Relaxed surfaces of HfMo2O8 (C2/c)

Miller indices refer to the conventional cell with roughly a = 11.5 Å, b = 8.1 Å, c = 7.6 Å, beta = 122.3°. A slab's termination, or an adsorbate's site, needn't be the most stable one. Unless it was free, the lattice is the bulk crystal's, which may come from another functional.

A (110) slab (4 Hf, 8 Mo and 32 O atoms), relaxed in r2SCAN:
44
Lattice="6.9514 0 0 -3.2752 6.6851 0 0 0 30.8227" pbc="T T F"
O 0.327 4.718 8.07
Mo 0.293 4.837 9.742
O 3.725 2.762 10.176
O -1.196 5.711 10.325
O 1.602 5.877 10.312
O 0.371 3.185 10.562
Mo 3.901 2.615 11.825
O 3.504 5.831 11.934
O 5.613 1.525 12.132
O 3.409 0.738 12.21
O -1.745 3.866 12.32
Hf -1.439 6.025 12.332
O 2.337 3.137 12.501
Mo 1.891 6.331 12.468
Hf 0.225 2.929 12.574
O 0.451 5.051 12.607
O 0.929 1.078 13.463
O 2.246 6.316 14.137
O -1.616 5.578 14.363
O -0.272 3.317 14.624
O 4.009 3.168 14.89
Mo 0.832 0.512 15.297
Mo -1.64 3.987 15.545
O 2.131 1.334 15.955
O -0.538 1.18 16.217
O -2.465 5.606 16.48
O 0.629 4.86 16.702
O 5.219 3.422 17.381
O 2.42 6.132 18.233
O 3.808 1.361 18.335
Hf 5.923 1.569 18.269
Mo 0.982 4.852 18.371
O 0.938 0.633 18.521
Hf 4.313 5.158 18.509
O 2.739 3.76 18.629
O 0.533 2.974 18.715
O -0.63 5.357 18.905
Mo 2.247 1.884 19.015
O 5.772 1.31 20.28
O 1.271 5.301 20.532
O 4.067 5.472 20.519
O 2.427 1.737 20.663
Mo 2.577 6.343 21.102
O 2.541 6.461 22.774

A (110) slab with H added as an adsorbate (1 H, 4 Hf, 8 Mo and 32 O atoms, net moment 1 μB), relaxed in r2SCAN with the first 8 atoms held:
45
Lattice="6.9514 0 0 -3.2752 6.6851 0 0 0 30.8227" pbc="T T F"
O 0.277 4.684 6.805
Mo 0.247 4.819 8.475
O 3.626 2.76 8.949
O -1.259 5.675 9.048
O 1.54 5.887 9.019
O 0.332 3.163 9.304
Mo 3.814 2.602 10.596
O 3.431 5.794 10.66
O 3.331 0.724 10.943
O 5.542 1.502 10.884
O -1.797 3.84 11.039
Hf -1.513 6.009 11.045
Mo 1.825 6.313 11.194
Hf 0.156 2.91 11.318
O 2.251 3.139 11.259
O 0.375 5.043 11.328
O 0.859 1.055 12.214
O 2.179 6.271 12.863
O -1.752 5.509 13.051
O 3.937 2.969 13.411
O -0.305 3.333 13.401
Mo 0.729 0.416 14.033
Mo -1.818 3.884 14.159
O 2.05 1.146 14.759
O 6.327 1.104 14.949
O 4.275 5.459 15.145
O 5.074 3.313 15.94
O 0.245 5.304 16.022
Hf 5.758 1.448 16.973
O 0.572 2.568 17.098
O 2.556 6.165 17.081
Hf 4.158 4.947 17.189
O 3.83 1.407 17.322
Mo 0.755 4.509 17.414
O 1.472 0.081 17.46
O 2.596 3.667 17.511
Mo 2.155 1.677 17.879
O -1.071 4.146 18.252
O 5.982 1.295 19.039
O 0.949 5.449 19.139
H -1.103 4.431 19.177
O 3.867 5.296 19.349
O 2.149 1.758 19.553
Mo 2.474 6.323 19.744
O 2.366 6.459 21.41

A (110) slab with H added as an adsorbate (1 H, 4 Hf, 8 Mo and 32 O atoms, net moment 1 μB), relaxed in r2SCAN with the first 8 atoms held:
45
Lattice="6.9514 0 0 -3.2752 6.6851 0 0 0 30.8227" pbc="T T F"
O 0.277 4.684 6.805
Mo 0.247 4.819 8.475
O 3.626 2.76 8.949
O -1.259 5.675 9.048
O 1.54 5.887 9.019
O 0.332 3.163 9.304
Mo 3.814 2.602 10.596
O 3.431 5.794 10.66
O 3.346 0.719 10.943
O 5.537 1.505 10.86
Hf -1.506 6.01 11.05
O -1.811 3.843 11.08
Mo 1.834 6.32 11.205
Hf 0.158 2.896 11.316
O 2.272 3.142 11.299
O 0.399 5.049 11.365
O 0.879 1.049 12.078
O 2.246 6.341 12.875
O -1.732 5.542 13.104
O -0.376 3.262 13.365
O 3.866 3.107 13.682
Mo 0.705 0.471 13.964
Mo -1.771 3.949 14.261
O 1.976 1.302 14.661
O 6.231 1.176 15.015
O -2.666 5.56 15.238
O 0.669 4.901 15.317
O 5.2 3.479 16.22
Hf 5.906 1.601 16.872
Mo 0.993 4.838 16.966
O 3.809 1.398 17.162
Hf 4.345 5.157 17.196
O 2.334 6.132 17.177
O 0.955 0.604 17.264
O 0.554 2.963 17.344
O 2.72 3.793 17.409
O -0.533 5.365 17.696
Mo 2.216 1.889 17.766
O 5.9 1.36 19.086
O 4.057 5.506 19.303
O 2.314 1.782 19.435
O 1.327 5.662 19.914
Mo 2.778 6.532 19.99
O 6.426 0.221 21.786
H 2.555 6.612 22.481

A (110) slab with H added as an adsorbate (1 H, 4 Hf, 8 Mo and 32 O atoms, net moment 1 μB), relaxed in r2SCAN with the first 8 atoms held:
45
Lattice="6.9514 0 0 -3.2752 6.6851 0 0 0 30.8227" pbc="T T F"
O 0.277 4.684 6.805
Mo 0.247 4.819 8.475
O 3.626 2.76 8.949
O -1.259 5.675 9.048
O 1.54 5.887 9.019
O 0.332 3.163 9.304
Mo 3.814 2.602 10.596
O 3.431 5.794 10.66
O 3.332 0.721 10.949
O 5.539 1.507 10.872
O -1.813 3.844 11.071
Hf -1.513 6.001 11.052
Mo 1.824 6.315 11.2
Hf 0.152 2.908 11.314
O 2.264 3.13 11.291
O 0.382 5.038 11.333
O 0.861 1.053 12.191
O 2.191 6.301 12.864
O -1.702 5.563 13.092
O -0.346 3.279 13.355
O 3.928 3.15 13.67
Mo 0.782 0.493 14.028
Mo -1.702 3.979 14.277
O 2.08 1.318 14.689
O 6.361 1.142 14.96
O 0.618 5.082 15.149
O -2.5 5.607 15.244
O -1.668 3.456 16.095
Mo 1.087 4.831 16.749
Hf 5.975 1.573 16.992
O 3.884 1.42 17.09
O 0.607 2.961 17.216
O 2.803 3.822 17.174
O 2.437 6.21 17.175
O 1.012 0.628 17.283
Hf -2.476 5.221 17.302
Mo 2.292 1.965 17.678
O -0.476 5.32 17.759
O 5.939 1.471 19.078
H 0.349 5.686 19.199
O 2.423 1.986 19.344
O 3.973 5.479 19.304
O 1.028 5.757 19.923
Mo 2.675 6.569 19.938
O 6.29 0.167 21.548

A (110) slab with H added as an adsorbate (1 H, 4 Hf, 8 Mo and 32 O atoms, net moment 1 μB), relaxed in r2SCAN with the first 8 atoms held:
45
Lattice="6.9514 0 0 -3.2752 6.6851 0 0 0 30.8227" pbc="T T F"
O 0.277 4.684 6.805
Mo 0.247 4.819 8.475
O 3.626 2.76 8.949
O -1.259 5.675 9.048
O 1.54 5.887 9.019
O 0.332 3.163 9.304
Mo 3.814 2.602 10.596
O 3.431 5.794 10.66
O 3.344 0.72 10.942
O 5.537 1.506 10.863
Hf -1.507 6.01 11.048
O -1.808 3.842 11.078
Mo 1.833 6.32 11.201
Hf 0.158 2.899 11.319
O 2.27 3.144 11.292
O 0.399 5.05 11.363
O 0.874 1.049 12.077
O 2.245 6.336 12.873
O -1.737 5.535 13.097
O -0.345 3.273 13.383
O 3.884 3.058 13.619
Mo 0.683 0.462 13.954
Mo -1.786 3.926 14.235
O 1.959 1.283 14.653
O 6.221 1.15 15.016
O -2.695 5.528 15.21
O 0.687 4.905 15.569
O 5.151 3.436 16.191
Hf 5.869 1.581 16.883
O 3.747 1.334 17.085
Hf 4.28 5.114 17.144
Mo 0.937 4.828 17.231
O 0.908 0.598 17.255
O 2.378 6.106 17.262
O 0.504 2.944 17.491
O 2.706 3.749 17.558
Mo 2.196 1.833 17.786
O -0.698 5.312 17.771
O 5.689 1.385 19.068
O 2.354 1.571 19.436
O 4.117 5.509 19.393
O 1.185 5.397 19.514
H -1.998 5.653 19.857
Mo 2.495 6.489 19.89
O 5.793 0.073 21.546

A (110) slab with H added as an adsorbate (1 H, 4 Hf, 8 Mo and 32 O atoms, net moment 1 μB), relaxed in r2SCAN with the first 8 atoms held:
45
Lattice="6.9514 0 0 -3.2752 6.6851 0 0 0 30.8227" pbc="T T F"
O 0.277 4.684 6.805
Mo 0.247 4.819 8.475
O 3.626 2.76 8.949
O -1.259 5.675 9.048
O 1.54 5.887 9.019
O 0.332 3.163 9.304
Mo 3.814 2.602 10.596
O 3.431 5.794 10.66
O 3.345 0.72 10.942
O 5.538 1.507 10.867
Hf -1.506 6.008 11.045
O -1.811 3.843 11.077
Mo 1.835 6.322 11.207
Hf 0.159 2.901 11.324
O 2.272 3.143 11.298
O 0.398 5.051 11.365
O 0.879 1.048 12.081
O 2.245 6.341 12.877
O -1.737 5.538 13.096
O -0.364 3.262 13.371
O 3.863 3.079 13.669
Mo 0.709 0.467 13.956
Mo -1.786 3.937 14.248
O 2.002 1.269 14.645
O 6.257 1.159 15.024
O -2.662 5.548 15.226
O 0.828 4.877 15.4
O 5.245 3.475 16.211
Hf 5.965 1.621 16.89
O 3.862 1.393 17.149
Mo 1.05 4.846 17.061
O 1.002 0.625 17.237
Hf 4.382 5.158 17.182
O 2.41 6.143 17.26
O 0.595 2.977 17.444
O 2.785 3.782 17.476
O -0.536 5.386 17.651
Mo 2.275 1.876 17.782
O 5.93 1.372 19.096
O 4.171 5.533 19.31
O 2.401 1.676 19.44
O 1.265 5.357 19.594
Mo 2.778 6.476 19.891
H 0.489 5.301 20.162
O 6.206 0.047 21.541

A (110) slab with H added as an adsorbate (1 H, 4 Hf, 8 Mo and 32 O atoms, net moment 1 μB), relaxed in r2SCAN with the first 8 atoms held:
45
Lattice="6.9514 0 0 -3.2752 6.6851 0 0 0 30.8227" pbc="T T F"
O 0.277 4.684 6.805
Mo 0.247 4.819 8.475
O 3.626 2.76 8.949
O -1.259 5.675 9.048
O 1.54 5.887 9.019
O 0.332 3.163 9.304
Mo 3.814 2.602 10.596
O 3.431 5.794 10.66
O 3.316 0.742 10.947
O 5.556 1.507 10.902
Hf -1.51 6.003 11.035
O -1.808 3.85 11.056
Mo 1.831 6.327 11.2
Hf 0.164 2.924 11.315
O 2.266 3.154 11.288
O 0.392 5.042 11.288
O 0.859 1.059 12.2
O 2.151 6.27 12.87
O -1.692 5.534 13.063
O -0.262 3.374 13.395
O 3.994 3.02 13.493
Mo 0.801 0.448 14.01
Mo -1.744 3.918 14.226
O 2.112 1.227 14.698
O 6.38 1.119 14.925
O -2.615 5.501 15.162
O 0.259 5.328 15.928
O 5.139 3.349 16.019
Hf 5.874 1.453 16.938
O 3.827 1.32 17.11
O 2.445 6.13 17.069
O 0.556 2.772 17.192
Hf 4.214 5.059 17.209
O 1.124 0.406 17.26
Mo 0.849 4.676 17.382
O 2.686 3.708 17.51
Mo 2.241 1.781 17.759
O -0.985 4.513 18.248
O 5.863 1.397 19.006
H -0.963 4.836 19.162
O 1.059 5.473 19.235
O 3.938 5.491 19.322
O 2.341 1.661 19.426
Mo 2.506 6.443 19.793
O 2.456 6.612 21.46

A (110) slab with H added as an adsorbate (1 H, 4 Hf, 8 Mo and 32 O atoms, net moment 1 μB), relaxed in r2SCAN with the first 8 atoms held:
45
Lattice="6.9514 0 0 -3.2752 6.6851 0 0 0 30.8227" pbc="T T F"
O 0.277 4.684 6.805
Mo 0.247 4.819 8.475
O 3.626 2.76 8.949
O -1.259 5.675 9.048
O 1.54 5.887 9.019
O 0.332 3.163 9.304
Mo 3.814 2.602 10.596
O 3.431 5.794 10.66
O 3.33 0.737 10.949
O 5.552 1.507 10.876
Hf -1.504 6.009 11.04
O -1.819 3.851 11.088
Mo 1.841 6.331 11.215
Hf 0.169 2.901 11.309
O 2.28 3.158 11.309
O 0.41 5.048 11.334
O 0.881 1.055 12.091
O 2.222 6.339 12.886
O -1.705 5.553 13.106
O -0.348 3.303 13.369
O 3.9 3.094 13.665
Mo 0.75 0.488 13.977
Mo -1.755 3.957 14.258
O 2.004 1.354 14.67
O 6.26 1.173 15.031
O -2.651 5.568 15.239
O 0.8 4.917 15.382
O -1.704 3.497 16.188
Hf 5.95 1.617 16.879
Mo 1.035 4.848 17.04
O 3.849 1.381 17.077
O 0.996 0.633 17.244
Hf 4.381 5.182 17.2
O 2.387 6.147 17.279
O 0.58 2.988 17.39
O 2.796 3.78 17.424
Mo 2.285 1.895 17.737
O -0.535 5.389 17.679
O 5.896 1.375 19.087
O 4.161 5.553 19.315
O 2.428 1.732 19.399
O 1.277 5.315 19.612
Mo 2.754 6.481 19.891
H 0.539 5.188 20.218
O 6.182 0.07 21.538

A (110) slab (4 Hf, 8 Mo and 32 O atoms), relaxed in r2SCAN with the first 8 atoms held:
44
Lattice="6.9514 0 0 -3.2752 6.6851 0 0 0 30.8227" pbc="T T F"
O 0.277 4.684 6.805
Mo 0.247 4.819 8.475
O 3.626 2.76 8.949
O -1.259 5.675 9.048
O 1.54 5.887 9.019
O 0.332 3.163 9.304
Mo 3.814 2.602 10.596
O 3.431 5.794 10.66
O 5.554 1.508 10.891
O 3.315 0.74 10.952
Hf -1.51 5.998 11.043
O -1.818 3.851 11.079
Mo 1.83 6.326 11.204
Hf 0.163 2.917 11.308
O 2.274 3.148 11.307
O 0.396 5.037 11.286
O 0.857 1.058 12.198
O 2.149 6.289 12.873
O -1.642 5.574 13.09
O -0.278 3.343 13.358
O 3.999 3.152 13.659
Mo 0.841 0.509 14.026
Mo -1.65 3.987 14.295
O 2.142 1.345 14.663
O -0.533 1.154 14.96
O -2.443 5.608 15.23
O 0.719 4.889 15.443
O -1.666 3.439 16.123
O 3.869 1.351 17.014
Hf 5.979 1.58 17.012
O 2.471 6.145 17.032
Mo 1.039 4.856 17.112
O 1.009 0.647 17.241
Hf 4.379 5.184 17.278
O 0.589 2.99 17.43
O 2.827 3.757 17.365
Mo 2.329 1.897 17.725
O -0.562 5.391 17.656
O 5.811 1.331 19.016
O 1.327 5.294 19.3
O 4.126 5.505 19.272
O 2.517 1.739 19.371
Mo 2.619 6.361 19.845
O 2.587 6.496 21.515
